Relaxed surfaces of GaO (Pbca)

Miller indices refer to the conventional cell with roughly a = 5.1 Å, b = 8.4 Å, c = 5.5 Å. A slab's termination, or an adsorbate's site, needn't be the most stable one. Unless it was free, the lattice is the bulk crystal's, which may come from another functional.

A (001) slab (16 Ga and 16 O atoms), relaxed in r2SCAN+rVV10:
32
Lattice="5.0561 0 0 0 8.4103 0 0 0 23.5651" pbc="T T F"
O 3.067 2.56 7.065
O 4.518 6.765 7.065
Ga 4.65 3.129 7.632
Ga 2.934 7.335 7.632
Ga 2.328 1.224 8.037
Ga 0.2 5.429 8.037
O 0.524 1.658 8.376
O 2.004 5.863 8.376
O 3.068 1.614 9.782
O 4.516 5.819 9.782
Ga 4.868 1.094 10.06
Ga 2.717 5.3 10.06
Ga 2.335 3.021 10.802
Ga 0.193 7.226 10.802
O 0.532 2.522 11.083
O 1.996 6.727 11.083
O 3.061 2.522 12.482
O 4.524 6.727 12.482
Ga 4.863 3.021 12.763
Ga 2.721 7.226 12.763
Ga 2.34 1.094 13.505
Ga 0.189 5.3 13.505
O 0.54 1.614 13.783
O 1.988 5.819 13.783
O 3.052 1.658 15.189
O 4.532 5.863 15.189
Ga 4.856 1.224 15.528
Ga 2.728 5.429 15.528
Ga 2.122 3.129 15.933
Ga 0.406 7.335 15.933
O 0.539 2.56 16.5
O 1.989 6.765 16.5

A (111) slab (24 Ga and 24 O atoms), relaxed in r2SCAN+rVV10:
48
Lattice="7.4831 0 0 3.4163 9.1993 0 0 0 23.9682" pbc="T T F"
O 1.575 0.34 7.064
O 9.554 8.65 7.532
O 6.039 3.816 7.641
Ga 3.057 0.586 7.977
Ga 7.556 0.431 8.102
Ga 4.975 5.013 8.363
O 6.939 8.046 8.489
O 3.281 4.219 8.737
Ga 8.743 7.548 8.654
Ga 6.826 2.635 8.807
Ga 9.122 5.124 8.806
Ga 5.479 7.174 9.252
Ga 3.646 2.446 9.379
O 4.196 8.472 9.574
O 8.107 3.858 9.681
O 5.349 2.716 10.109
O 8.994 8.005 10.491
O 2.641 2.278 10.974
O 6.233 6.919 10.974
Ga 3.248 8.319 11.177
Ga 1.331 3.574 11.425
Ga 7.539 8.091 11.672
Ga 5.635 3.404 11.834
O 3.542 6.515 11.759
Ga 5.264 5.795 12.134
O 7.357 2.685 12.209
Ga 3.36 1.109 12.296
Ga 9.568 5.625 12.543
Ga 7.652 0.881 12.791
O 4.666 2.28 12.995
O 8.259 6.921 12.994
O 1.905 1.194 13.477
O 5.55 6.484 13.859
O 2.793 5.341 14.287
O 6.703 0.727 14.394
Ga 7.253 6.754 14.589
Ga 5.42 2.025 14.716
Ga 1.777 4.076 15.162
O 7.619 4.98 15.231
Ga 4.074 6.564 15.161
Ga 2.157 1.651 15.314
O 3.96 1.153 15.479
Ga 5.925 4.186 15.605
Ga 3.344 8.768 15.866
Ga 7.843 8.614 15.991
O 4.86 5.383 16.328
O 1.345 0.55 16.437
O 9.324 8.859 16.904

A (012) slab (32 Ga and 32 O atoms), relaxed in r2SCAN+rVV10:
64
Lattice="5.0561 0 0 0 17.7022 0 0 0 24.3165" pbc="T T F"
Ga 2.265 17.558 7.023
O 4.488 4.771 7.276
O 4.354 14.127 7.64
O 0.77 8.708 7.847
Ga 2.404 8.065 8.06
O 0.505 17.206 8.066
Ga 0.45 3.652 8.236
Ga 3.346 5.781 8.211
Ga 0.173 15.423 8.545
Ga 3.021 13.367 8.553
O 3.029 0.884 8.654
Ga 4.866 1.205 8.671
O 1.908 4.633 8.923
O 3.227 9.571 8.873
O 1.898 14.824 8.963
Ga 4.988 9.123 9.421
Ga 2.466 11.143 9.581
O 4.121 5.609 10.007
O 0.672 10.79 10.036
Ga 2.29 0.348 10.296
O 4.388 15.146 10.256
O 0.536 0.99 10.404
Ga 2.602 15.733 10.498
Ga 2.496 4.911 10.728
Ga 5.026 7.106 10.754
O 1.739 6.59 11.223
O 3.179 11.029 11.352
Ga 4.945 11.676 11.55
O 3.073 1.449 11.59
Ga 0.024 14.105 11.677
O 1.815 14.65 11.804
Ga 4.809 0.969 12.105
Ga 2.281 3.027 12.212
O 4.343 7.048 12.513
Ga 2.552 7.593 12.639
O 0.545 2.546 12.726
Ga 2.417 10.022 12.767
O 0.651 10.669 12.964
O 4.267 15.107 13.094
Ga 2.497 14.592 13.563
Ga 5.024 16.787 13.588
Ga 0.074 5.965 13.818
O 3.064 3.006 13.913
Ga 4.818 3.648 14.021
O 1.86 6.552 14.06
O 3.2 10.908 14.28
O 1.593 16.089 14.31
Ga 4.994 10.555 14.736
Ga 2.46 12.575 14.896
O 4.426 6.873 15.353
O 0.699 12.127 15.443
O 4.436 17.065 15.393
Ga 2.338 2.791 15.646
O 0.5 3.112 15.663
Ga 2.701 6.275 15.771
Ga 0.493 8.331 15.763
Ga 2.978 0.343 16.08
Ga 0.818 15.917 16.105
O 3.033 4.492 16.25
Ga 4.932 13.633 16.257
O 3.298 12.99 16.469
O 1.826 7.571 16.677
O 1.96 16.927 17.04
Ga 4.793 4.14 17.293

A (010) slab (16 Ga and 16 O atoms), relaxed in r2SCAN+rVV10:
32
Lattice="5.0561 0 0 0 5.5165 0 0 0 29.8248" pbc="T T F"
O 0.426 3.402 7.211
O 2.954 4.873 7.211
Ga 2.12 3.388 7.776
Ga 4.648 4.887 7.776
Ga 0.248 0.424 9.833
Ga 2.776 2.334 9.833
O 2.036 0.679 10.353
O 4.564 2.079 10.353
O 2.046 3.441 11.212
O 4.574 4.834 11.212
Ga 0.249 3.16 11.723
Ga 2.777 5.115 11.723
Ga 2.391 0.379 13.974
Ga 4.919 2.379 13.974
O 0.598 0.701 14.476
O 3.126 2.057 14.476
O 0.598 3.459 15.349
O 3.126 4.815 15.349
Ga 2.391 3.138 15.85
Ga 4.919 5.137 15.85
Ga 0.249 0.402 18.102
Ga 2.777 2.357 18.102
O 2.046 0.683 18.613
O 4.574 2.076 18.613
O 2.036 3.438 19.472
O 4.564 4.837 19.472
Ga 0.248 3.182 19.992
Ga 2.776 5.092 19.992
Ga 2.12 0.63 22.049
Ga 4.648 2.129 22.049
O 0.426 0.643 22.614
O 2.954 2.115 22.614

A (001) slab (24 Ga and 24 O atoms), relaxed in r2SCAN+rVV10 with the first 20 atoms held:
48
Lattice="5.0561 0 0 0 8.4103 0 0 0 29.0816" pbc="T T F"
O 0.508 2.571 11.079
O 2.02 6.776 11.079
O 3.036 2.571 12.486
O 4.548 6.776 12.486
Ga 4.853 3.068 12.789
Ga 2.732 7.273 12.789
Ga 2.325 1.137 13.535
Ga 0.203 5.342 13.535
O 0.508 1.635 13.837
O 2.02 5.84 13.837
O 3.036 1.635 15.245
O 4.548 5.84 15.245
Ga 4.853 1.137 15.547
Ga 2.732 5.342 15.547
Ga 2.325 3.068 16.293
Ga 0.203 7.273 16.293
O 0.508 2.571 16.595
O 2.02 6.776 16.595
O 3.036 2.571 18.003
O 4.548 6.776 18.003
O 3.059 2.607 7.077
O 4.525 6.812 7.077
Ga 4.646 3.173 7.636
Ga 2.938 7.378 7.636
Ga 2.32 1.265 8.042
Ga 0.208 5.47 8.042
O 0.515 1.698 8.379
O 2.013 5.903 8.379
O 3.053 1.646 9.791
O 4.531 5.851 9.791
Ga 4.856 1.132 10.063
Ga 2.729 5.337 10.063
Ga 2.318 3.06 10.803
Ga 0.21 7.265 10.803
Ga 4.846 3.06 18.279
Ga 2.738 7.265 18.279
Ga 2.328 1.132 19.018
Ga 0.2 5.337 19.018
O 0.525 1.646 19.291
O 2.003 5.851 19.291
O 3.043 1.698 20.702
O 4.542 5.903 20.702
Ga 4.848 1.265 21.04
Ga 2.736 5.47 21.04
Ga 2.118 3.173 21.446
Ga 0.41 7.378 21.446
O 0.531 2.607 22.005
O 1.997 6.812 22.005
